Relaxed structures from a DFT study of Hf at the coincidence interface of Cu(111) with Ru(0001)

They can include metastable forms and reference structures, such as a clean host or a free molecule. Learned potentials proposed many of the starting structures, and made any amorphous part.

A periodic cell (Cu107Hf), relaxed in r2SCAN:
108
Lattice="10.727 0 0 0 10.727 0 0 0 10.727" pbc="T T T"
Cu 3.584 0 0.001
Hf 7.151 0 0
Cu 10.718 -0.001 -0.001
Cu 1.787 1.787 0
Cu 5.296 1.853 0.002
Cu 9.005 1.853 0.001
Cu 0.026 3.604 0
Cu 3.548 3.603 0.001
Cu 7.151 3.564 0.001
Cu 1.787 5.363 0
Cu 5.366 5.362 0.001
Cu 3.548 7.123 0
Cu 1.788 8.94 0
Cu 5.296 8.873 -0.001
Cu 1.785 -0.001 1.787
Cu 0.017 1.801 1.8
Cu 3.557 1.799 1.801
Cu 1.788 3.583 1.795
Cu 5.351 3.592 1.802
Cu 8.949 3.595 1.799
Cu 0.005 5.364 1.795
Cu 3.569 5.364 1.795
Cu 7.15 5.364 1.785
Cu 1.786 7.145 1.794
Cu 5.351 7.134 1.801
Cu 8.949 7.132 1.8
Cu 0.016 8.926 1.8
Cu 3.557 8.926 1.8
Cu 5.298 -0.001 1.853
Cu 9.005 0 1.853
Cu 7.152 1.852 1.855
Cu 7.15 8.874 1.854
Cu 0.028 -0.001 3.603
Cu 3.546 -0.001 3.604
Cu 7.151 -0.001 3.567
Cu 1.786 1.794 3.583
Cu 5.351 1.8 3.595
Cu 8.95 1.801 3.593
Cu 0.005 3.583 3.582
Cu 3.568 3.582 3.582
Cu 7.151 3.604 3.603
Cu 1.787 5.364 3.581
Cu 5.357 5.363 3.582
Cu 8.945 5.364 3.582
Cu 0.005 7.145 3.582
Cu 3.57 7.144 3.583
Cu 7.15 7.123 3.603
Cu 1.788 8.931 3.583
Cu 5.351 8.927 3.594
Cu 8.949 8.927 3.593
Cu 1.787 0 5.364
Cu 5.363 0 5.365
Cu 8.938 0 5.362
Cu 0.005 1.794 5.363
Cu 3.569 1.796 5.364
Cu 7.151 1.788 5.363
Cu 1.786 3.581 5.363
Cu 5.357 3.581 5.364
Cu 8.946 3.583 5.364
Cu 0.005 5.365 5.363
Cu 3.57 5.362 5.364
Cu 7.151 5.363 5.364
Cu 1.789 7.145 5.364
Cu 5.356 7.143 5.363
Cu 8.944 7.145 5.364
Cu 0.006 8.931 5.363
Cu 3.57 8.932 5.365
Cu 7.151 8.939 5.365
Cu 0.028 0 7.123
Cu 3.547 0 7.124
Cu 1.786 1.796 7.144
Cu 5.352 1.8 7.134
Cu 8.951 1.8 7.133
Cu 0.005 3.582 7.145
Cu 3.569 3.582 7.145
Cu 7.152 3.603 7.124
Cu 1.788 5.362 7.146
Cu 5.356 5.363 7.145
Cu 8.945 5.364 7.145
Cu 0.006 7.144 7.145
Cu 3.57 7.144 7.146
Cu 7.15 7.122 7.124
Cu 1.788 8.932 7.145
Cu 5.351 8.926 7.134
Cu 8.951 8.927 7.132
Cu 7.151 0.001 7.16
Cu 1.79 0 8.94
Cu 5.297 -0.001 8.874
Cu 9.003 0.001 8.874
Cu 0.017 1.8 8.927
Cu 3.559 1.8 8.927
Cu 7.151 1.852 8.873
Cu 1.788 3.581 8.933
Cu 5.352 3.594 8.927
Cu 8.95 3.592 8.926
Cu 0.006 5.362 8.932
Cu 3.57 5.363 8.933
Cu 7.152 5.363 8.942
Cu 1.787 7.144 8.932
Cu 5.352 7.131 8.928
Cu 8.951 7.135 8.925
Cu 0.018 8.928 8.926
Cu 3.558 8.925 8.927
Cu 7.15 8.875 8.872
Cu 8.936 5.364 10.726
Cu 0.027 7.123 10.726
Cu 7.151 7.162 10.726
Cu 9.005 8.874 10.725

A periodic cell (Cu108Hf), relaxed in r2SCAN:
109
Lattice="10.727 0 0 0 10.727 0 0 0 10.727" pbc="T T T"
Cu 3.548 0.011 0.014
Cu 7.164 0.001 0
Cu 5.349 1.788 0
Cu 8.96 1.781 0.015
Cu 0.009 3.554 0.015
Cu 1.785 5.352 0
Cu 10.725 7.162 0.001
Cu 1.771 8.965 0.011
Cu 3.756 3.758 0.054
Cu 8.759 8.753 0.052
Hf 0.894 0.885 0.906
Cu 8.752 3.759 1.737
Cu 3.758 8.752 1.734
Cu 5.348 0 1.788
Cu 8.96 0.014 1.776
Cu 3.55 1.776 1.777
Cu 7.159 1.789 1.79
Cu 1.775 3.553 1.778
Cu 5.397 3.585 1.822
Cu 3.579 5.403 1.823
Cu 7.103 5.411 1.804
Cu 10.724 5.351 1.789
Cu 5.409 7.105 1.802
Cu 8.929 7.115 1.824
Cu 1.784 7.165 1.787
Cu 7.114 8.933 1.821
Cu 0.009 8.965 1.776
Cu 10.291 2.23 2.225
Cu 2.231 10.286 2.231
Cu 0.011 0.012 3.552
Cu 1.775 1.776 3.554
Cu 5.398 1.825 3.585
Cu 3.566 3.572 3.571
Cu 7.137 3.603 3.604
Cu 1.819 5.403 3.583
Cu 5.359 5.364 3.598
Cu 8.911 5.375 3.604
Cu 3.599 7.141 3.603
Cu 10.688 7.115 3.583
Cu 7.151 7.154 3.597
Cu 5.372 8.914 3.602
Cu 8.944 8.949 3.571
Cu 7.111 10.695 3.584
Cu 3.76 0.058 3.764
Cu 8.753 1.736 3.757
Cu 0.052 3.761 3.763
Cu 1.728 8.754 3.762
Cu 1.785 0 5.352
Cu 3.58 1.824 5.403
Cu 7.103 1.802 5.411
Cu 10.724 1.79 5.352
Cu 1.819 3.585 5.402
Cu 5.359 3.598 5.365
Cu 8.91 3.603 5.377
Cu 3.594 5.364 5.364
Cu 7.138 5.375 5.374
Cu 10.711 5.412 5.413
Cu 1.797 7.106 5.414
Cu 5.37 7.146 5.375
Cu 8.916 7.155 5.364
Cu 3.597 8.915 5.376
Cu 7.151 8.92 5.363
Cu 10.689 8.933 5.402
Cu 5.407 10.713 5.413
Cu 8.93 10.695 5.402
Cu 5.405 1.801 7.109
Cu 8.931 1.823 7.116
Cu 3.599 3.604 7.142
Cu 10.69 3.583 7.114
Cu 1.799 5.41 7.109
Cu 5.37 5.376 7.142
Cu 7.139 7.143 7.143
Cu 10.711 7.107 7.109
Cu 1.816 8.934 7.118
Cu 8.91 8.914 7.142
Cu 3.577 10.695 7.116
Cu 7.102 10.716 7.107
Cu 10.724 0.002 7.165
Cu 1.784 1.789 7.162
Cu 7.149 3.597 7.153
Cu 8.915 5.363 7.154
Cu 3.592 7.154 7.154
Cu 5.359 8.92 7.154
Cu 8.753 0.055 8.753
Cu 3.749 1.739 8.759
Cu 1.733 3.755 8.758
Cu 0.046 8.758 8.762
Cu 7.114 1.823 8.933
Cu 5.371 3.603 8.913
Cu 8.944 3.572 8.947
Cu 3.598 5.375 8.914
Cu 7.15 5.363 8.92
Cu 10.691 5.399 8.933
Cu 1.818 7.117 8.932
Cu 8.909 7.138 8.913
Cu 5.359 7.154 8.92
Cu 3.566 8.949 8.946
Cu 7.138 8.915 8.913
Cu 5.396 10.695 8.934
Cu 1.77 0.015 8.964
Cu 0.01 1.779 8.965
Cu 2.217 2.225 10.299
Cu 10.282 10.3 10.291
Cu 7.11 3.583 10.693
Cu 5.406 5.41 10.715
Cu 8.93 5.4 10.694
Cu 3.58 7.116 10.691
Cu 7.103 7.106 10.715
Cu 5.399 8.934 10.692

A periodic cell (Cu90HfRu48), relaxed in r2SCAN with the first 25 atoms held:
139
Lattice="8.8487 2.1895 0 -6.3205 6.5684 0 0 0 23.3596" pbc="T T T"
Ru 1.865 1.82 19.224
Ru -0.64 2.51 19.224
Ru 6.286 2.876 19.211
Ru 3.736 3.631 19.201
Ru 1.248 4.398 19.211
Ru -1.245 5.075 19.206
Ru 5.706 5.415 19.201
Ru -3.764 5.81 19.211
Ru 3.176 6.228 19.201
Ru -6.305 6.564 19.224
Ru 0.625 6.946 19.206
Ru -1.931 7.631 19.206
Cu 0.414 1.442 21.442
Cu 3.009 1.428 21.478
Cu 5.542 1.465 21.459
Cu 1.751 3.516 21.503
Cu -0.872 3.696 21.478
Cu 6.797 3.752 21.503
Cu 0.398 5.747 21.459
Cu -4.779 5.815 21.503
Cu -2.171 5.871 21.459
Cu 1.633 7.959 21.478
Cu 4.341 3.645 21.597
Cu -3.459 3.742 21.597
Cu 2.886 5.696 21.597
Cu 1.668 0.766 0.167
Cu 0.379 2.925 0.17
Cu 2.949 2.93 0.216
Cu 5.509 2.922 0.231
Cu 8.002 2.918 0.171
Cu -2.137 2.951 0.212
Cu -0.894 5.13 0.184
Cu 1.628 5.083 0.229
Cu -3.412 5.172 0.223
Cu -2.107 7.331 0.186
Cu 0.406 7.281 0.186
Cu 2.913 7.294 0.215
Cu 4.192 5.122 0.273
Cu -0.883 2.221 2.243
Cu 1.645 2.238 2.246
Cu -5.919 6.612 2.243
Cu -0.874 6.607 2.249
Cu 4.191 2.235 2.263
Cu 6.73 2.212 2.256
Cu -2.152 4.423 2.26
Cu 0.364 4.409 2.256
Cu 2.908 4.415 2.284
Cu 5.45 4.413 2.283
Cu -3.401 6.631 2.252
Cu 1.653 6.596 2.266
Cu 4.18 6.616 2.281
Cu 0.371 1.533 4.301
Cu 2.902 1.538 4.307
Cu 5.441 1.521 4.308
Cu -3.417 3.711 4.327
Cu -0.899 3.709 4.312
Cu 1.629 3.719 4.321
Cu 4.167 3.714 4.331
Cu 6.701 3.7 4.315
Cu -4.671 5.915 4.314
Cu -2.152 5.906 4.303
Cu 0.378 5.9 4.311
Cu 2.909 5.905 4.334
Cu 1.662 8.093 4.308
Cu -2.167 7.392 6.347
Cu 0.394 7.394 6.346
Cu 1.617 0.846 6.351
Cu -2.17 2.982 6.366
Cu 0.347 3.024 6.378
Cu 2.875 3.023 6.377
Cu 5.416 2.995 6.377
Cu 7.958 3.009 6.373
Cu -3.418 5.195 6.365
Cu -0.898 5.2 6.357
Cu 1.635 5.21 6.385
Cu 4.161 5.192 6.397
Cu 2.923 7.398 6.382
Cu 0.358 0.134 8.444
Cu 1.569 2.347 8.439
Cu 4.09 2.298 8.411
Cu 6.686 2.309 8.42
Cu -2.159 4.443 8.397
Cu 0.358 4.541 8.443
Cu -3.473 6.692 8.38
Cu -0.885 6.715 8.369
Cu 1.678 6.721 8.428
Cu -0.914 2.29 8.452
Cu 5.398 4.44 8.456
Cu 2.88 4.509 8.464
Cu 4.189 6.664 8.455
Cu 5.324 1.749 10.412
Cu 2.716 1.591 10.458
Cu -3.415 3.631 10.517
Cu -0.746 3.734 10.49
Cu -4.813 5.875 10.483
Cu 0.464 6.142 10.45
Cu 1.535 8.261 10.539
Cu 0.342 1.544 10.568
Cu 4.038 3.752 10.571
Cu 6.682 3.825 10.55
Cu 1.621 3.873 10.553
Hf -2.164 5.939 10.624
Cu 2.921 5.982 10.572
Ru 3.432 2.15 12.804
Ru 0.842 2.859 12.799
Ru 7.818 3.232 12.806
Ru -1.724 3.61 12.8
Ru 5.297 3.98 12.808
Ru -4.221 4.387 12.798
Ru 2.75 4.685 12.827
Ru 0.186 5.378 12.806
Ru -4.815 6.921 12.788
Ru 2.117 7.233 12.8
Ru -0.386 7.951 12.802
Ru -2.316 6.181 13.027
Ru 1.905 1.797 14.935
Ru -0.627 2.516 14.93
Ru 6.324 2.887 14.922
Ru 3.8 3.623 14.944
Ru 1.272 4.337 14.943
Ru 5.679 5.439 14.939
Ru 3.163 6.167 14.949
Ru 0.642 6.887 14.917
Ru 2.534 8.717 14.924
Ru -1.247 5.047 14.987
Ru -3.816 5.797 15.005
Ru -1.881 7.66 14.993
Ru 3.362 2.169 17.11
Ru 0.837 2.896 17.097
Ru 7.792 3.25 17.09
Ru -1.688 3.609 17.106
Ru 5.262 3.978 17.11
Ru 2.734 4.725 17.113
Ru 0.215 5.454 17.087
Ru -2.31 6.177 17.092
Ru 4.64 6.533 17.125
Ru -4.849 6.916 17.109
Ru 2.106 7.276 17.093
Ru -0.412 7.998 17.085

A periodic cell (Cu90HfRu48), relaxed in r2SCAN with the first 25 atoms held:
139
Lattice="8.8487 2.1895 0 -6.3205 6.5684 0 0 0 23.3596" pbc="T T T"
Ru 1.865 1.82 19.224
Ru -0.64 2.51 19.224
Ru 6.286 2.876 19.211
Ru 3.736 3.631 19.201
Ru 1.248 4.398 19.211
Ru -1.245 5.075 19.206
Ru 5.706 5.415 19.201
Ru -3.764 5.81 19.211
Ru 3.176 6.228 19.201
Ru -6.305 6.564 19.224
Ru 0.625 6.946 19.206
Ru -1.931 7.631 19.206
Cu 0.414 1.442 21.442
Cu 3.009 1.428 21.478
Cu 5.542 1.465 21.459
Cu 1.751 3.516 21.503
Cu -0.872 3.696 21.478
Cu 6.797 3.752 21.503
Cu 0.398 5.747 21.459
Cu -4.779 5.815 21.503
Cu -2.171 5.871 21.459
Cu 1.633 7.959 21.478
Cu 4.341 3.645 21.597
Cu -3.459 3.742 21.597
Cu 2.886 5.696 21.597
Cu 1.689 0.727 0.171
Cu -2.115 2.912 0.216
Cu 0.399 2.886 0.171
Cu 2.969 2.891 0.217
Cu 5.528 2.884 0.223
Cu 8.024 2.879 0.169
Cu 1.65 5.041 0.228
Cu -3.389 5.134 0.229
Cu -0.871 5.089 0.182
Cu 0.428 7.243 0.183
Cu -2.086 7.293 0.184
Cu 2.939 7.257 0.213
Cu 4.212 5.083 0.275
Cu -0.838 2.142 2.248
Cu 6.767 2.142 2.247
Cu -5.877 6.538 2.249
Cu -0.833 6.53 2.239
Cu 1.686 2.163 2.253
Cu 4.23 2.161 2.262
Cu -2.107 4.348 2.261
Cu 0.408 4.332 2.257
Cu 2.947 4.341 2.285
Cu 5.491 4.337 2.281
Cu 1.7 6.525 2.255
Cu 4.224 6.544 2.284
Cu -3.359 6.56 2.258
Cu 0.442 1.417 4.324
Cu 2.963 1.431 4.321
Cu 5.498 1.406 4.292
Cu -3.351 3.601 4.324
Cu -0.83 3.591 4.313
Cu 1.69 3.606 4.331
Cu 4.224 3.606 4.327
Cu 6.763 3.593 4.317
Cu -4.607 5.81 4.32
Cu -2.087 5.795 4.302
Cu 0.447 5.794 4.293
Cu 2.97 5.8 4.328
Cu 1.713 7.99 4.299
Cu 5.491 2.841 6.344
Cu -0.794 5.05 6.324
Cu 0.462 7.25 6.334
Cu 1.719 0.692 6.401
Cu -2.08 2.844 6.372
Cu 0.439 2.861 6.407
Cu 2.957 2.881 6.398
Cu 8.038 2.872 6.39
Cu -3.334 5.054 6.364
Cu 1.72 5.065 6.382
Cu 4.237 5.056 6.381
Cu -2.088 7.242 6.354
Cu 2.985 7.273 6.354
Cu -0.786 6.504 8.339
Cu 4.197 2.109 8.41
Cu 6.762 2.118 8.4
Cu -2.023 4.303 8.369
Cu 0.489 4.326 8.433
Cu 5.496 4.261 8.399
Cu -3.333 6.471 8.448
Cu 1.75 6.549 8.397
Cu 4.243 6.522 8.409
Cu -0.832 2.126 8.515
Cu 1.706 2.136 8.499
Cu 2.999 4.348 8.487
Cu -5.858 6.537 8.462
Cu 5.422 1.36 10.397
Cu -1.922 5.751 10.401
Cu 0.519 5.881 10.409
Cu 2.924 1.242 10.543
Cu 4.179 3.445 10.549
Cu 6.72 3.452 10.535
Cu -4.675 5.768 10.548
Cu 1.673 8.03 10.494
Cu 0.434 1.42 10.598
Cu -0.599 3.642 10.554
Cu 1.809 3.602 10.562
Cu 2.927 5.85 10.558
Hf -3.278 3.527 10.652
Ru 1.469 0.374 12.824
Ru 3.384 2.185 12.828
Ru 0.814 2.889 12.819
Ru 7.82 3.248 12.821
Ru 5.282 3.968 12.825
Ru 2.741 4.688 12.823
Ru 0.19 5.42 12.832
Ru -2.355 6.205 12.813
Ru 2.105 7.248 12.838
Ru -0.393 8.01 12.83
Ru -1.674 3.643 12.851
Ru 4.57 6.59 12.852
Ru 1.893 1.81 14.95
Ru 6.322 2.899 14.95
Ru 1.256 4.357 14.939
Ru -1.283 5.096 14.931
Ru 0.629 6.909 14.919
Ru -1.899 7.654 14.92
Ru -0.641 2.526 14.964
Ru 3.785 3.639 14.959
Ru 5.676 5.448 14.952
Ru -3.794 5.824 14.967
Ru 3.152 6.171 14.983
Ru 2.529 8.732 14.952
Ru 3.364 2.168 17.099
Ru 0.835 2.906 17.101
Ru 7.785 3.258 17.105
Ru -1.69 3.629 17.102
Ru 5.257 3.986 17.119
Ru 2.728 4.729 17.122
Ru 0.201 5.462 17.077
Ru -2.313 6.186 17.084
Ru 4.64 6.548 17.118
Ru -4.847 6.916 17.105
Ru 2.096 7.282 17.104
Ru -0.43 7.998 17.079

A periodic cell (Cu90HfRu48), relaxed in r2SCAN with the first 25 atoms held:
139
Lattice="8.8487 2.1895 0 -6.3205 6.5684 0 0 0 23.3596" pbc="T T T"
Ru 1.865 1.82 19.224
Ru -0.64 2.51 19.224
Ru 6.286 2.876 19.211
Ru 3.736 3.631 19.201
Ru 1.248 4.398 19.211
Ru -1.245 5.075 19.206
Ru 5.706 5.415 19.201
Ru -3.764 5.81 19.211
Ru 3.176 6.228 19.201
Ru -6.305 6.564 19.224
Ru 0.625 6.946 19.206
Ru -1.931 7.631 19.206
Cu 0.414 1.442 21.442
Cu 3.009 1.428 21.478
Cu 5.542 1.465 21.459
Cu 1.751 3.516 21.503
Cu -0.872 3.696 21.478
Cu 6.797 3.752 21.503
Cu 0.398 5.747 21.459
Cu -4.779 5.815 21.503
Cu -2.171 5.871 21.459
Cu 1.633 7.959 21.478
Cu 4.341 3.645 21.597
Cu -3.459 3.742 21.597
Cu 2.886 5.696 21.597
Cu 1.711 0.703 0.167
Cu -2.093 2.895 0.216
Cu 0.42 2.865 0.171
Cu 2.99 2.87 0.213
Cu 5.552 2.866 0.22
Cu 8.046 2.859 0.167
Cu 1.669 5.022 0.226
Cu -3.365 5.113 0.233
Cu -0.85 5.072 0.188
Cu 0.448 7.223 0.184
Cu 2.959 7.234 0.215
Cu -2.065 7.272 0.184
Cu 4.235 5.063 0.273
Cu -0.798 2.104 2.246
Cu 1.728 2.119 2.242
Cu 6.809 2.103 2.249
Cu -5.837 6.496 2.244
Cu -0.794 6.494 2.248
Cu 4.275 2.125 2.255
Cu -2.067 4.31 2.268
Cu 0.446 4.293 2.257
Cu 2.987 4.303 2.277
Cu 5.533 4.302 2.282
Cu -3.316 6.52 2.261
Cu 1.735 6.483 2.259
Cu 4.265 6.503 2.285
Cu 0.504 1.353 4.307
Cu 3.036 1.376 4.307
Cu -3.293 3.548 4.338
Cu -0.774 3.534 4.318
Cu 1.75 3.539 4.31
Cu 6.824 3.541 4.316
Cu 4.282 3.558 4.32
Cu -4.545 5.746 4.318
Cu -2.029 5.74 4.316
Cu 0.494 5.731 4.303
Cu 3.026 5.739 4.325
Cu -0.76 7.93 4.301
Cu 1.775 7.926 4.301
Cu 5.563 2.806 6.348
Cu 1.781 4.966 6.347
Cu 0.534 7.172 6.337
Cu 1.826 0.616 6.359
Cu -2.006 2.773 6.394
Cu 0.517 2.767 6.378
Cu 3.042 2.807 6.38
Cu 8.121 2.787 6.368
Cu -3.254 4.98 6.391
Cu -0.74 4.962 6.361
Cu 4.309 4.993 6.399
Cu -1.988 7.178 6.362
Cu 3.075 7.182 6.36
Cu 4.309 2.053 8.409
Cu 6.827 2.057 8.368
Cu -1.962 4.183 8.447
Cu 0.554 4.176 8.404
Cu -5.698 6.443 8.402
Cu -3.181 6.408 8.441
Cu -0.678 6.392 8.381
Cu 1.848 6.413 8.36
Cu -0.721 1.993 8.485
Cu 1.827 2.043 8.462
Cu 3.064 4.244 8.461
Cu 5.569 4.236 8.456
Cu 4.359 6.435 8.467
Cu 0.667 5.585 10.373
Cu -0.847 7.774 10.394
Cu 3.057 1.2 10.529
Cu -0.62 3.439 10.546
Cu 4.3 3.406 10.547
Cu 6.719 3.552 10.529
Cu -1.816 5.547 10.49
Cu -4.362 5.672 10.531
Cu 3.202 5.69 10.546
Cu 0.609 1.398 10.561
Cu -3.201 3.495 10.584
Cu 1.911 3.502 10.562
Hf 1.803 7.949 10.601
Ru -1.036 1.093 12.802
Ru 5.917 1.474 12.83
Ru 3.366 2.204 12.82
Ru 0.812 2.912 12.813
Ru -1.719 3.655 12.827
Ru 5.28 4.025 12.827
Ru 2.717 4.7 12.834
Ru 0.165 5.469 12.814
Ru -2.368 6.245 12.815
Ru 4.599 6.554 12.823
Ru -4.861 6.922 12.791
Ru 2.109 7.231 12.941
Ru 4.406 1.092 14.926
Ru 1.879 1.819 14.932
Ru 6.314 2.914 14.938
Ru 3.784 3.646 14.945
Ru 1.246 4.372 14.931
Ru -1.29 5.103 14.92
Ru -3.808 5.826 14.938
Ru 8.844 2.19 14.965
Ru -0.648 2.55 14.959
Ru 5.674 5.46 14.96
Ru 3.165 6.179 15.01
Ru 0.604 6.922 14.959
Ru 3.358 2.175 17.092
Ru 0.831 2.91 17.098
Ru 7.781 3.266 17.108
Ru -1.692 3.636 17.1
Ru 5.252 3.99 17.117
Ru 2.721 4.727 17.12
Ru 0.193 5.462 17.084
Ru -2.32 6.191 17.075
Ru 4.642 6.555 17.126
Ru -4.845 6.92 17.106
Ru 2.094 7.289 17.107
Ru -0.438 8.013 17.086

A periodic cell (Cu90HfRu48), relaxed in r2SCAN with the first 25 atoms held:
139
Lattice="8.8487 2.1895 0 -6.3205 6.5684 0 0 0 23.3596" pbc="T T T"
Ru 1.865 1.82 19.224
Ru -0.64 2.51 19.224
Ru 6.286 2.876 19.211
Ru 3.736 3.631 19.201
Ru 1.248 4.398 19.211
Ru -1.245 5.075 19.206
Ru 5.706 5.415 19.201
Ru -3.764 5.81 19.211
Ru 3.176 6.228 19.201
Ru -6.305 6.564 19.224
Ru 0.625 6.946 19.206
Ru -1.931 7.631 19.206
Cu 0.414 1.442 21.442
Cu 3.009 1.428 21.478
Cu 5.542 1.465 21.459
Cu 1.751 3.516 21.503
Cu -0.872 3.696 21.478
Cu 6.797 3.752 21.503
Cu 0.398 5.747 21.459
Cu -4.779 5.815 21.503
Cu -2.171 5.871 21.459
Cu 1.633 7.959 21.478
Cu 4.341 3.645 21.597
Cu -3.459 3.742 21.597
Cu 2.886 5.696 21.597
Cu 1.698 0.751 0.168
Cu -2.104 2.937 0.214
Cu 0.408 2.91 0.171
Cu 2.977 2.915 0.215
Cu 5.54 2.909 0.225
Cu 8.034 2.904 0.167
Cu -0.863 5.116 0.186
Cu 1.657 5.067 0.231
Cu -3.38 5.156 0.226
Cu -2.076 7.315 0.181
Cu 0.436 7.267 0.185
Cu 2.944 7.279 0.216
Cu 4.22 5.107 0.271
Cu -0.82 2.191 2.25
Cu 1.703 2.21 2.248
Cu 6.792 2.189 2.247
Cu -5.86 6.584 2.244
Cu -0.816 6.579 2.248
Cu 4.25 2.203 2.253
Cu -2.092 4.393 2.262
Cu 0.422 4.38 2.263
Cu 2.963 4.386 2.284
Cu 5.507 4.386 2.275
Cu -3.34 6.603 2.251
Cu 1.711 6.569 2.265
Cu 4.24 6.586 2.281
Cu 0.467 1.489 4.312
Cu 2.992 1.494 4.304
Cu 5.536 1.486 4.292
Cu -3.329 3.667 4.328
Cu -0.81 3.664 4.325
Cu 1.712 3.676 4.328
Cu 4.251 3.666 4.315
Cu 6.784 3.67 4.309
Cu -4.582 5.871 4.31
Cu -2.062 5.863 4.303
Cu 0.461 5.859 4.315
Cu 2.99 5.863 4.329
Cu 1.745 8.055 4.306
Cu -2.027 7.344 6.322
Cu 1.752 0.777 6.364
Cu -2.056 2.943 6.398
Cu 0.466 2.958 6.402
Cu 2.986 2.961 6.374
Cu 5.534 2.954 6.36
Cu 8.064 2.972 6.356
Cu -3.3 5.138 6.362
Cu -0.786 5.137 6.371
Cu 4.265 5.12 6.366
Cu 1.739 5.153 6.391
Cu 0.507 7.344 6.35
Cu 3.029 7.344 6.366
Cu 4.258 2.249 8.382
Cu 6.808 2.258 8.401
Cu -3.251 6.62 8.368
Cu -0.724 6.629 8.361
Cu 4.313 6.566 8.398
Cu -5.832 6.654 8.407
Cu 1.819 6.659 8.437
Cu -0.784 2.244 8.491
Cu 1.734 2.236 8.467
Cu -2.031 4.402 8.452
Cu 0.502 4.445 8.459
Cu 3.005 4.424 8.454
Cu 5.529 4.401 8.459
Cu 5.461 1.542 10.391
Cu -1.828 5.868 10.415
Cu 3.025 1.508 10.454
Cu 4.23 3.683 10.547
Cu 6.76 3.687 10.544
Cu 0.615 6.006 10.461
Cu 1.652 8.179 10.495
Cu 0.442 1.547 10.595
Cu -3.173 3.589 10.573
Cu 1.782 3.69 10.56
Cu -0.642 3.751 10.557
Hf -4.506 5.823 10.626
Cu 3.035 5.829 10.556
Ru 3.391 2.193 12.832
Ru 0.821 2.892 12.826
Ru 7.813 3.233 12.818
Ru -1.71 3.611 12.835
Ru 5.295 3.994 12.832
Ru 2.729 4.679 12.841
Ru 0.174 5.41 12.833
Ru -2.342 6.198 12.826
Ru 4.61 6.5 12.833
Ru 2.115 7.231 12.8
Ru -0.386 7.979 12.824
Ru 1.449 0.406 12.86
Ru -0.641 2.523 14.947
Ru 6.316 2.889 14.929
Ru 1.258 4.356 14.946
Ru -1.284 5.079 14.924
Ru -3.802 5.806 14.945
Ru 0.627 6.901 14.93
Ru -1.904 7.643 14.911
Ru 1.898 1.813 14.975
Ru 3.79 3.634 14.962
Ru 5.68 5.44 14.983
Ru 3.153 6.176 14.972
Ru 2.519 8.717 14.959
Ru 3.368 2.164 17.104
Ru 0.832 2.904 17.103
Ru 7.785 3.255 17.103
Ru -1.687 3.625 17.103
Ru 5.258 3.977 17.118
Ru 2.727 4.728 17.12
Ru 0.198 5.457 17.075
Ru -2.316 6.183 17.083
Ru 4.638 6.547 17.122
Ru -4.845 6.91 17.106
Ru 2.098 7.276 17.108
Ru -0.431 7.998 17.074
